Relaxed surfaces of AlGa2P3 (P3m1)

Miller indices refer to the conventional cell with roughly a = 3.9 Å, c = 9.5 Å. A slab's termination, or an adsorbate's site, needn't be the most stable one. Unless it was free, the lattice is the bulk crystal's, which may come from another functional.

A (11-20) slab (6 Al, 12 Ga and 18 P atoms), relaxed in r2SCAN:
36
Lattice="6.6911 0 0 0 9.4539 0 0 0 23.5978" pbc="T T F"
P 3.307 2.402 6.784
P 5.533 5.548 6.783
P 1.075 8.685 6.775
Al 3.1 0.172 7.395
Ga 5.339 3.325 7.397
Ga 0.876 6.467 7.401
Ga 2.307 3.097 8.821
Ga 4.536 6.244 8.823
Al 0.083 9.393 8.798
P 0.079 2.308 8.921
P 2.31 5.456 8.924
P 4.54 8.612 8.917
P 3.405 2.321 10.804
P 5.635 5.473 10.803
P 1.172 8.627 10.792
Ga 5.641 3.107 10.87
Ga 1.181 6.253 10.868
Al 3.415 9.4 10.869
Ga 2.296 3.107 12.728
Ga 4.527 6.253 12.73
Al 0.07 9.4 12.729
P 0.059 2.321 12.794
P 2.289 5.473 12.794
P 4.518 8.627 12.806
P 3.425 2.308 14.677
P 5.655 5.456 14.674
P 1.194 8.612 14.681
Ga 5.653 3.097 14.777
Ga 1.19 6.244 14.774
Al 3.428 9.393 14.799
Al 6.446 0.172 16.203
Ga 1.993 3.325 16.2
Ga 4.222 6.467 16.197
P 6.653 2.402 16.813
P 2.187 5.548 16.815
P 4.421 8.685 16.822

A (01-14) slab (6 Al, 12 Ga and 18 P atoms), relaxed in r2SCAN with the first 12 atoms held:
36
Lattice="3.8631 0 0 0 16.3847 0 0 0 23.5995" pbc="T T F"
P 0 1.365 10.832
Ga 1.932 2.732 10.831
P 0 6.825 10.835
Ga 1.932 8.188 10.838
P 0 12.287 10.835
Al 1.932 13.651 10.837
P 1.932 4.098 12.763
Ga 0 5.464 12.761
P 1.932 9.558 12.765
Ga 0 10.921 12.769
P 1.932 15.019 12.765
Al 0 16.383 12.767
P 0 1.246 6.791
P 0 6.69 6.793
P 0 12.166 6.809
Ga 1.932 2.377 7.391
Al 1.932 7.811 7.384
Ga 1.932 13.292 7.406
Ga 0 0.041 8.837
Ga 0 5.493 8.841
Al 0 10.946 8.844
P 1.932 4.129 8.914
P 1.932 9.577 8.903
P 1.932 15.056 8.912
P 0 1.396 14.69
P 0 6.865 14.685
Ga 1.932 8.227 14.745
P 0 12.315 14.693
Al 1.932 2.77 14.77
Ga 1.932 13.681 14.759
Al 0 5.105 16.203
Ga 0 10.558 16.209
Ga 0 16.016 16.207
P 1.932 3.992 16.791
P 1.932 9.422 16.799
P 1.932 14.885 16.809

A (01-13) slab (5 Al, 10 Ga and 15 P atoms), relaxed in r2SCAN with the first 10 atoms held:
30
Lattice="3.8631 0 0 -1.9316 13.788 0 0 0 24.8403" pbc="T T F"
P 0 1.083 10.795
Al 1.932 2.433 10.989
P 0 6.493 11.558
Ga 1.932 7.846 11.748
P 0 11.899 12.325
Ga 1.932 13.248 12.519
P 1.932 3.519 13.089
Al 0 4.869 13.282
P 1.932 8.928 13.852
Ga 0 10.282 14.041
P 0 1.496 6.858
Ga 1.932 2.491 7.58
P 0 6.974 7.56
Ga 1.932 8.003 8.327
P 0 12.356 8.343
Al 1.932 13.649 8.622
P 1.932 4.095 9.297
Ga 0 5.449 9.365
P 1.932 9.515 10.093
Ga 0 10.896 10.086
P 0 0.647 14.626
Ga 1.932 2.001 14.902
P 0 5.985 15.401
Al 1.932 7.327 15.63
Ga 1.932 12.627 15.967
P 0 11.405 16.283
Ga 0 4.057 16.689
P 1.932 2.846 17.126
Al 0 9.373 17.436
P 1.932 8.224 17.851

A (11-22) slab (6 Al, 12 Ga and 18 P atoms), relaxed in r2SCAN with the first 14 atoms held:
36
Lattice="6.6911 0 0 0 10.2127 0 0 0 24.3721" pbc="T T F"
Ga 2.23 -0.001 10.25
P 1.115 5.83 10.546
Al 3.346 6.557 10.843
P 2.23 2.182 11.142
Ga 4.461 2.908 11.438
P 3.346 8.75 11.739
Ga 5.576 9.481 12.038
P 4.461 5.1 12.334
Al 0 5.826 12.631
P 5.576 1.452 12.93
Ga 1.115 2.177 13.226
P 0 8.019 13.527
Ga 2.23 8.751 13.826
P 1.115 4.369 14.122
P 1.383 6.522 7.002
P 1.949 4.352 7.349
Al 3.072 7.913 7.782
P 3.122 0.025 7.985
Ga 4.055 4.388 8.252
Ga 5.193 0.58 8.79
P 4.623 6.557 8.794
Al 0.173 7.2 8.952
P 5.537 2.867 9.252
Ga 1.146 3.694 9.569
P 0.023 9.416 9.871
Al 3.382 4.993 14.493
P 2.293 0.762 14.684
Ga 4.557 1.503 15.114
P 3.36 7.237 15.261
Ga 5.514 8.083 15.73
Al 6.349 4.722 15.928
P 4.354 3.618 16.106
Ga 0.983 10.118 16.418
P 5.428 0.029 16.705
Ga 1.682 7.773 16.784
P 6.52 6.555 17.303
